Relaxed structures: Fd-3m Si(111) on I23 Bi12SiO20(110)

11 cells of Si(111) on 2 of Bi12SiO20(110), with [2-31] along [001]; the film is strained by +4.3% and −2.2% in the plane and −0.4% along its normal. The learned potential PET-MAD placed the film on the substrate, for up to three pairs of terminations. DFT then relaxed up to 6 Å on each side of the interface, with the rest of the substrate held and the rest of the film rigid, and the same atoms of each slab alone.

The interface (Bi72H11O120Si182), relaxed in r2SCAN+rVV10:
385
Lattice="5.814 8.2222 0 -11.6279 8.2222 0 0 0 60.48" pbc="T T F"
Bi -8.158 11.415 6.817
Bi 0.563 11.415 6.817
O -10.034 10.111 7.11
O -1.313 10.111 7.11
O 2.06 4.567 7.415
O -0.847 12.789 7.415
O -6.805 7.924 7.499
O 1.916 7.924 7.499
O -1.049 3.575 7.634
O -3.956 11.798 7.634
Bi -2.136 5.397 8.012
Bi -8.961 8.337 7.967
Bi -0.24 8.337 7.967
Bi -5.043 13.619 8.012
O -3.863 4.258 8.161
O -6.77 12.48 8.161
Bi 0.708 3.273 8.622
O -7.983 10.15 8.606
O 0.738 10.15 8.606
Bi -2.199 11.495 8.622
Bi -6.007 6.467 8.737
Bi 2.714 6.467 8.737
O -3.459 7.287 8.875
O -6.366 15.509 8.875
Bi -5.758 10.012 9.101
Bi 2.963 10.012 9.101
O -8.087 5.914 9.258
O 0.634 5.914 9.258
O -9.971 8.286 10.027
O -1.25 8.286 10.027
O -0.622 1.466 10.137
O -1.805 5.017 10.097
Si -2.925 8.161 10.13
O -3.529 9.688 10.137
O -4.712 13.239 10.097
Si -5.832 16.383 10.13
O -6.33 8.221 10.197
O 2.391 8.221 10.197
O -3.435 2.652 10.97
O -6.342 10.874 10.97
Bi -0.098 6.056 11.192
Bi -3.005 14.278 11.192
Bi -3.665 4.82 11.266
Bi -6.572 13.043 11.266
O -3.322 7.436 11.549
Bi -8.823 10.217 11.499
Bi -0.102 10.217 11.499
O -6.229 15.659 11.549
O 0.613 4.079 11.766
O -2.294 12.301 11.766
O -6.443 6.166 12.013
O 2.278 6.166 12.013
Bi -5.858 8.155 12.309
Bi 2.863 8.155 12.309
Bi -0.752 2.686 12.515
Bi -3.659 10.908 12.515
O -7.989 8.681 12.662
O 0.732 8.681 12.662
O -2.28 4.747 12.85
O -8.094 11.727 12.901
O 0.627 11.727 12.901
O -5.187 12.969 12.85
O 1.147 1.623 12.954
O -1.76 9.845 12.954
Bi -10.707 7.75 13.655
Bi -1.986 7.75 13.655
Bi -6.566 4.822 13.753
Bi 2.155 4.822 13.753
O -4.667 5.734 14.454
O 4.054 5.734 14.454
O -3.687 8.611 14.507
O 5.034 8.611 14.507
O -0.579 3.543 14.558
O -3.486 11.766 14.558
O -6.594 7.695 14.746
O 2.127 7.695 14.746
Bi -3.031 4.297 14.894
Bi -5.938 12.519 14.894
Bi -7.8 9.528 15.1
Bi 0.921 9.528 15.1
O -9.501 8.36 15.42
O -0.78 8.36 15.42
O -2.175 6.062 15.608
O -5.082 14.285 15.608
O 2.357 3.333 15.917
Bi -4.893 7.388 15.918
Bi 3.828 7.388 15.918
O -0.55 11.555 15.917
Bi -0.044 2.27 16.124
Bi -2.951 10.492 16.124
Bi -0.044 6.019 16.24
Bi -2.951 14.242 16.24
O -2.175 1.701 16.403
O -5.082 9.923 16.403
Si -5.814 4.111 17.265
O -4.164 4.111 17.265
O -0.535 4.111 17.265
Si 2.907 4.111 17.265
O -6.364 5.667 17.265
O 2.357 5.667 17.265
O -7.574 9.088 17.265
O 1.147 9.088 17.265
O -7.071 12.333 17.265
O -3.442 12.333 17.265
O -9.3 6.739 18.126
O -0.579 6.739 18.126
Bi -5.938 10.187 18.289
Bi 2.783 10.187 18.289
Bi -9.473 8.937 18.405
Bi -0.752 8.937 18.405
O 2.357 3.333 18.612
Bi -3.031 6.071 18.611
O -0.55 11.555 18.612
Bi -5.938 14.294 18.611
O -5.187 8.193 18.921
O 3.534 8.193 18.921
O -0.579 2.051 19.109
O -3.486 10.273 19.109
Bi -0.044 4.044 19.429
Bi -2.951 12.266 19.429
Bi -6.566 6.797 19.636
Bi 2.155 6.797 19.636
O -2.175 4.57 19.783
O -5.082 12.792 19.783
O -2.28 7.616 20.022
O -8.094 8.858 19.971
O 0.627 8.858 19.971
O -5.187 15.838 20.022
O -4.667 5.734 20.075
O 4.054 5.734 20.075
Bi -4.893 3.639 20.776
Bi -7.8 11.861 20.776
Bi -0.752 0.711 20.874
Bi -3.659 8.933 20.874
O 1.147 1.623 21.575
O 2.127 4.5 21.628
O -1.76 9.845 21.575
O -0.78 12.722 21.628
O -6.393 7.654 21.679
O 2.328 7.654 21.679
O -0.78 3.584 21.867
O -3.687 11.806 21.867
Bi -8.845 8.408 22.014
Bi -0.124 8.408 22.014
Bi -1.986 5.417 22.22
Bi -4.893 13.639 22.22
O -3.727 4.302 22.532
O -6.617 12.499 22.523
O 0.733 10.191 22.713
O -8.017 10.148 22.759
O -3.114 7.541 22.896
O -6.367 15.532 22.879
Bi 0.913 3.241 23.039
Bi -1.965 11.49 23.022
Bi -5.898 6.31 23.226
Bi 2.724 6.325 23.239
Bi -5.862 10.121 23.373
O 0.622 5.796 23.539
Bi 2.875 10.216 23.587
O -7.965 5.825 23.663
O -0.592 1.449 24.075
Si 5.668 8.108 24.236
O -6.231 8.19 24.346
O -4.703 13.168 24.297
O -1.821 4.999 24.431
O -10.124 8.047 24.416
Si -2.888 8.216 24.355
O 2.26 8.301 24.432
O -1.334 8.656 24.645
O -3.832 9.524 24.568
O -6.42 10.838 25.265
Bi -6.593 13.017 25.389
Bi -3.375 14.53 25.374
Bi -0.156 6.019 25.526
O -3.351 7.126 25.511
O 4.943 7.415 25.527
O -2.711 2.462 25.76
Bi -3.476 4.877 25.865
O 2.174 6.059 25.868
O -5.585 5.979 26.045
O -2.222 11.557 26.123
O 0.249 4.049 26.253
Bi -5.313 8.143 26.289
Bi 2.832 7.968 26.492
Bi -8.394 9.727 26.55
Bi -0.959 9.907 26.562
Bi -0.671 2.198 26.674
O -7.508 7.822 26.723
O -5.101 13.229 26.843
Bi -4.095 11.37 27.247
Bi -7.028 5.485 27.537
Bi 2.594 4.591 27.579
O -2.351 5.248 27.656
O 0.779 7.919 27.716
O -9.9 8.792 27.846
O -2.578 9.238 27.852
O -6.832 10.37 27.949
O -0.004 11.744 27.966
Si -2.401 5.28 29.312
Si -1.841 1.648 29.403
Si 0.784 7.66 29.352
Si -9.878 8.369 29.437
Si -7.295 14.216 29.426
Si -2.82 9.062 29.504
Si -6.732 10.444 29.598
Si 0.218 11.395 29.59
Si -3.45 12.69 29.632
Si -6.103 6.748 29.734
Si 1.27 3.836 29.799
Si -4.96 14.478 30.077
Si -3.298 3.311 30.24
Si -0.177 5.636 30.191
Si -3.781 7.01 30.197
Si 3.028 7.817 30.196
Si -0.617 9.304 30.328
Si 0.326 1.78 30.376
Si -7.64 8.442 30.355
Si -4.413 10.676 30.355
Si -8.064 12.238 30.465
Si -1.215 12.976 30.583
Si -4.956 14.524 32.521
Si -3.335 3.318 32.62
Si -0.189 5.587 32.587
Si -3.839 7.047 32.599
Si 3 7.81 32.587
Si 0.337 1.816 32.712
Si -7.6 8.51 32.693
Si -0.664 9.296 32.679
Si -4.421 10.733 32.701
Si -8.09 12.273 32.779
Si -1.253 13.015 32.859
Si -1.089 3.566 33.418
Si -4.756 5.035 33.433
Si 2.07 5.802 33.41
Si -8.55 6.521 33.449
Si -1.604 7.279 33.429
Si 5.245 7.995 33.413
Si -5.327 8.716 33.432
Si 1.587 9.52 33.427
Si -5.816 12.514 33.427
Si -9.027 10.242 33.452
Si -2.155 10.96 33.461
Si -1.106 3.522 35.788
Si -4.806 5.017 35.788
Si 2.065 5.764 35.788
Si -8.506 6.512 35.788
Si -1.635 7.259 35.788
Si 5.236 8.007 35.788
Si -5.334 8.754 35.788
Si 1.537 9.502 35.788
Si -9.034 10.249 35.788
Si -2.163 10.997 35.788
Si -5.863 12.492 35.788
Si -2.015 1.506 36.558
Si 1.156 3.749 36.558
Si -2.544 5.244 36.558
Si -6.244 6.739 36.558
Si 0.627 7.486 36.558
Si -9.944 8.234 36.558
Si -3.073 8.981 36.558
Si -6.772 10.476 36.558
Si 0.099 11.224 36.558
Si -3.601 12.719 36.558
Si -7.301 14.213 36.558
Si -1.987 1.529 38.911
Si 1.184 3.771 38.911
Si -2.516 5.266 38.911
Si -6.215 6.761 38.911
Si 0.656 7.509 38.911
Si -9.915 8.256 38.911
Si -3.044 9.004 38.911
Si -6.744 10.498 38.911
Si 0.127 11.246 38.911
Si -3.573 12.741 38.911
Si -7.272 14.236 38.911
Si 0.275 1.756 39.68
Si -3.425 3.251 39.68
Si -0.254 5.493 39.68
Si -3.954 6.988 39.68
Si 2.918 7.735 39.68
Si -7.653 8.483 39.68
Si -0.782 9.23 39.68
Si -4.482 10.725 39.68
Si -8.182 12.22 39.68
Si -1.311 12.968 39.68
Si -5.011 14.463 39.68
Si 0.303 1.778 42.033
Si -3.397 3.273 42.033
Si -0.225 5.515 42.033
Si -3.925 7.01 42.033
Si 2.946 7.758 42.033
Si -7.625 8.505 42.033
Si -0.754 9.253 42.033
Si -4.454 10.748 42.033
Si -8.153 12.242 42.033
Si -1.282 12.99 42.033
Si -4.982 14.485 42.033
Si -1.135 3.5 42.802
Si -4.834 4.995 42.802
Si 2.037 5.742 42.802
Si -8.534 6.49 42.802
Si -1.663 7.237 42.802
Si 5.208 7.985 42.802
Si -5.363 8.732 42.802
Si 1.508 9.479 42.802
Si -9.063 10.227 42.802
Si -2.192 10.975 42.802
Si -5.892 12.469 42.802
Si -1.106 3.522 45.156
Si -4.806 5.017 45.156
Si 2.065 5.764 45.156
Si -8.506 6.512 45.156
Si -1.635 7.259 45.156
Si 5.236 8.007 45.156
Si -5.334 8.754 45.156
Si 1.537 9.502 45.156
Si -9.034 10.249 45.156
Si -2.163 10.997 45.156
Si -5.863 12.492 45.156
Si -2.015 1.506 45.925
Si 1.156 3.749 45.925
Si -2.544 5.244 45.925
Si -6.244 6.739 45.925
Si 0.627 7.486 45.925
Si -9.944 8.234 45.925
Si -3.073 8.981 45.925
Si -6.772 10.476 45.925
Si 0.099 11.224 45.925
Si -3.601 12.719 45.925
Si -7.301 14.213 45.925
Si -2.029 1.491 48.274
Si 1.143 3.734 48.274
Si -2.557 5.229 48.274
Si -6.257 6.723 48.274
Si 0.614 7.471 48.274
Si -9.957 8.218 48.274
Si -3.086 8.966 48.274
Si -6.785 10.461 48.274
Si 0.086 11.208 48.274
Si -3.614 12.703 48.274
Si -7.314 14.198 48.274
Si 0.229 1.712 49.037
Si -3.471 3.207 49.037
Si -0.3 5.45 49.037
Si -3.999 6.945 49.037
Si 2.872 7.692 49.037
Si -7.699 8.44 49.037
Si -0.828 9.187 49.037
Si -4.528 10.682 49.037
Si -8.228 12.177 49.037
Si -1.357 12.924 49.037
Si -5.056 14.419 49.037
Si 0.233 1.709 51.388
Si -3.467 3.204 51.388
Si -0.296 5.447 51.388
Si -3.995 6.941 51.388
Si 2.876 7.689 51.388
Si -7.695 8.436 51.388
Si -0.824 9.184 51.388
Si -4.524 10.679 51.388
Si -8.224 12.174 51.388
Si -1.353 12.921 51.388
Si -5.052 14.416 51.388
Si -1.21 3.425 52.126
Si -4.91 4.919 52.126
Si 1.961 5.667 52.126
Si -8.609 6.414 52.126
Si -1.738 7.162 52.126
Si 5.133 7.909 52.126
Si -5.438 8.657 52.126
Si 1.433 9.404 52.126
Si -9.138 10.152 52.126
Si -2.267 10.899 52.126
Si -5.967 12.394 52.126
H -1.22 3.41 53.621
H -4.92 4.905 53.621
H 1.951 5.653 53.621
H -8.62 6.4 53.621
H -1.748 7.147 53.621
H 5.122 7.895 53.621
H -5.448 8.642 53.621
H 1.423 9.39 53.621
H -9.148 10.137 53.621
H -2.277 10.885 53.621
H -5.977 12.38 53.621

The strained slab of Fd-3m Si(111) alone (H11Si176), relaxed in r2SCAN+rVV10:
187
Lattice="5.814 8.2222 0 -11.6279 8.2222 0 0 0 38.4" pbc="T T F"
Si -1.917 1.649 7.255
Si 1.254 3.892 7.256
Si -2.446 5.386 7.257
Si -6.146 6.882 7.257
Si 0.725 7.629 7.255
Si -9.846 8.375 7.257
Si -2.974 9.123 7.257
Si -6.674 10.62 7.258
Si 0.197 11.366 7.258
Si -3.502 12.86 7.256
Si -7.202 14.357 7.256
Si 0.339 1.87 7.84
Si -3.361 3.364 7.84
Si -0.19 5.608 7.84
Si -3.89 7.102 7.84
Si 2.981 7.85 7.84
Si -7.59 8.598 7.84
Si -0.719 9.344 7.84
Si -4.418 10.839 7.84
Si -8.118 12.336 7.84
Si -1.247 13.082 7.84
Si -4.946 14.576 7.84
Si 0.29 1.821 10.219
Si -3.41 3.317 10.219
Si -0.238 5.559 10.22
Si -3.938 7.054 10.219
Si 2.933 7.801 10.219
Si -7.638 8.549 10.22
Si -0.767 9.296 10.22
Si -4.467 10.791 10.219
Si -8.166 12.286 10.219
Si -1.295 13.034 10.22
Si -4.995 14.529 10.219
Si -1.151 3.537 10.974
Si -4.851 5.033 10.974
Si 2.021 5.78 10.974
Si -8.55 6.528 10.974
Si -1.679 7.275 10.974
Si 5.191 8.023 10.974
Si -5.379 8.77 10.974
Si 1.492 9.518 10.974
Si -9.079 10.265 10.974
Si -2.208 11.013 10.974
Si -5.908 12.508 10.974
Si -1.147 3.537 13.337
Si -4.847 5.032 13.337
Si 2.024 5.78 13.337
Si -8.546 6.527 13.337
Si -1.675 7.275 13.337
Si 5.196 8.022 13.337
Si -5.375 8.77 13.337
Si 1.496 9.517 13.337
Si -9.075 10.265 13.337
Si -2.204 11.012 13.337
Si -5.904 12.507 13.337
Si -2.056 1.522 14.106
Si 1.115 3.764 14.106
Si -2.585 5.259 14.106
Si -6.285 6.754 14.106
Si 0.586 7.502 14.106
Si -9.984 8.249 14.106
Si -3.113 8.996 14.106
Si -6.813 10.491 14.106
Si 0.058 11.239 14.106
Si -3.642 12.734 14.106
Si -7.342 14.229 14.106
Si -2.028 1.544 16.46
Si 1.143 3.787 16.46
Si -2.556 5.281 16.46
Si -6.256 6.776 16.46
Si 0.615 7.524 16.46
Si -9.956 8.271 16.46
Si -3.085 9.019 16.46
Si -6.785 10.514 16.46
Si 0.086 11.261 16.46
Si -3.613 12.756 16.46
Si -7.313 14.251 16.46
Si 0.234 1.771 17.229
Si -3.466 3.266 17.229
Si -0.295 5.508 17.229
Si -3.994 7.003 17.229
Si 2.877 7.751 17.229
Si -7.694 8.498 17.229
Si -0.823 9.246 17.229
Si -4.523 10.741 17.229
Si -8.223 12.236 17.229
Si -1.352 12.983 17.229
Si -5.051 14.478 17.229
Si 0.262 1.793 19.582
Si -3.437 3.288 19.582
Si -0.266 5.531 19.582
Si -3.966 7.026 19.582
Si 2.905 7.773 19.582
Si -7.666 8.521 19.582
Si -0.795 9.268 19.582
Si -4.494 10.763 19.582
Si -8.194 12.258 19.582
Si -1.323 13.005 19.582
Si -5.023 14.5 19.582
Si -1.175 3.515 20.351
Si -4.875 5.01 20.351
Si 1.996 5.758 20.351
Si -8.575 6.505 20.351
Si -1.704 7.252 20.351
Si 5.167 8 20.351
Si -5.404 8.747 20.351
Si 1.467 9.495 20.351
Si -9.104 10.242 20.351
Si -2.232 10.99 20.351
Si -5.932 12.485 20.351
Si -1.147 3.537 22.704
Si -4.847 5.032 22.704
Si 2.024 5.78 22.704
Si -8.546 6.527 22.704
Si -1.675 7.275 22.704
Si 5.196 8.022 22.704
Si -5.375 8.77 22.704
Si 1.496 9.517 22.704
Si -9.075 10.265 22.704
Si -2.204 11.012 22.704
Si -5.904 12.507 22.704
Si -2.056 1.522 23.474
Si 1.115 3.764 23.474
Si -2.585 5.259 23.474
Si -6.285 6.754 23.474
Si 0.586 7.502 23.474
Si -9.984 8.249 23.474
Si -3.113 8.996 23.474
Si -6.813 10.491 23.474
Si 0.058 11.239 23.474
Si -3.642 12.734 23.474
Si -7.342 14.229 23.474
Si -2.07 1.506 25.822
Si 1.102 3.749 25.822
Si -2.598 5.244 25.822
Si -6.298 6.739 25.822
Si 0.573 7.486 25.822
Si -9.998 8.234 25.822
Si -3.127 8.981 25.822
Si -6.826 10.476 25.822
Si 0.045 11.224 25.822
Si -3.655 12.719 25.822
Si -7.355 14.213 25.822
Si 0.188 1.728 26.586
Si -3.512 3.223 26.586
Si -0.34 5.465 26.586
Si -4.04 6.96 26.586
Si 2.831 7.707 26.586
Si -7.74 8.455 26.586
Si -0.869 9.202 26.586
Si -4.569 10.697 26.586
Si -8.268 12.192 26.586
Si -1.397 12.94 26.586
Si -5.097 14.434 26.586
Si 0.192 1.724 28.937
Si -3.507 3.219 28.937
Si -0.336 5.462 28.937
Si -4.036 6.957 28.937
Si 2.835 7.704 28.937
Si -7.736 8.452 28.937
Si -0.865 9.199 28.937
Si -4.565 10.694 28.937
Si -8.264 12.189 28.937
Si -1.393 12.937 28.937
Si -5.093 14.431 28.937
Si -1.251 3.44 29.675
Si -4.95 4.935 29.675
Si 1.921 5.682 29.675
Si -8.65 6.43 29.675
Si -1.779 7.177 29.675
Si 5.092 7.925 29.675
Si -5.479 8.672 29.675
Si 1.392 9.42 29.675
Si -9.179 10.167 29.675
Si -2.308 10.915 29.675
Si -6.008 12.409 29.675
H -1.261 3.425 31.17
H -4.961 4.92 31.17
H 1.911 5.668 31.17
H -8.66 6.415 31.17
H -1.789 7.163 31.17
H 5.082 7.91 31.17
H -5.489 8.658 31.17
H 1.382 9.405 31.17
H -9.189 10.153 31.17
H -2.318 10.9 31.17
H -6.018 12.395 31.17
